Relaxed crystal structures

Sr3LaNb3O12 (R3), relaxed in r2SCANh:
{"group": "R3", "cell": {"a": 5.659, "c": 27.268}, "sites": [["Sr", "3a", 0, 0, 0], ["Sr", "3a", 0, 0, 0.1448], ["Sr", "3a", 0, 0, 0.4268], ["La", "3a", 0, 0, 0.5722], ["Nb", "3a", 0, 0, 0.287], ["Nb", "3a", 0, 0, 0.71], ["Nb", "3a", 0, 0, 0.862], ["O", "9b", 0, 0.4367, 0.5784], ["O", "9b", 0.0024, 0.4364, 0.4062], ["O", "9b", 0.0038, 0.5658, 0.1664], ["O", "9b", 0.1167, 0.7802, 0.3235]]}

LaNbO4 (P21/c), relaxed in r2SCANh:
{"group": "P2_1/c", "cell": {"a": 7.6, "b": 5.52, "c": 7.965, "beta": 100.76}, "sites": [["La", "4e", 0.3478, 0.7665, 0.1023], ["Nb", "4e", 0.1659, 0.2706, 0.3244], ["O", "4e", 0.1674, 0.1581, 0.0528], ["O", "4e", 0.052, 0.5793, 0.2081], ["O", "4e", 0.3826, 0.4875, 0.3344], ["O", "4e", 0.3351, 0.013, 0.3642]]}

LaNbO4 (P21/c), relaxed in r2SCANh:
{"group": "P2_1/n", "cell": {"a": 7.495, "b": 7.36, "c": 7.134, "beta": 119.89}, "sites": [["La", "4e", 0.2945, 0.1483, 0.1264], ["Nb", "4e", 0.2853, 0.1885, 0.6037], ["O", "4e", 0.2719, 0.9863, 0.4527], ["O", "4e", 0.4119, 0.3375, 0.4887], ["O", "4e", 0.5308, 0.15, 0.8751], ["O", "4e", 0.1263, 0.1909, 0.7454]]}

LaVO4 (P21/c), no spin, relaxed in r2SCANh:
{"group": "P2_1/n", "cell": {"a": 7.046, "b": 7.276, "c": 6.712, "beta": 104.92}, "sites": [["La", "4e", 0.2783, 0.1563, 0.1022], ["V", "4e", 0.3013, 0.1647, 0.6147], ["O", "4e", 0.2463, 0.9986, 0.4279], ["O", "4e", 0.3858, 0.3432, 0.4976], ["O", "4e", 0.4813, 0.1053, 0.8235], ["O", "4e", 0.1187, 0.2198, 0.7265]]}

Sr3Nb2O8 (C2/m), no spin, relaxed in r2SCANh:
{"group": "C2/m", "cell": {"a": 10.31, "b": 5.926, "c": 7.382, "beta": 115.43}, "sites": [["Sr", "2a", 0, 0, 0], ["Sr", "4i", 0.1837, 0, 0.5823], ["Nb", "4i", 0.4008, 0, 0.2105], ["O", "4i", 0.3194, 0, 0.9376], ["O", "4i", 0.2591, 0, 0.3011], ["O", "8j", 0.5082, 0.2598, 0.3007]]}
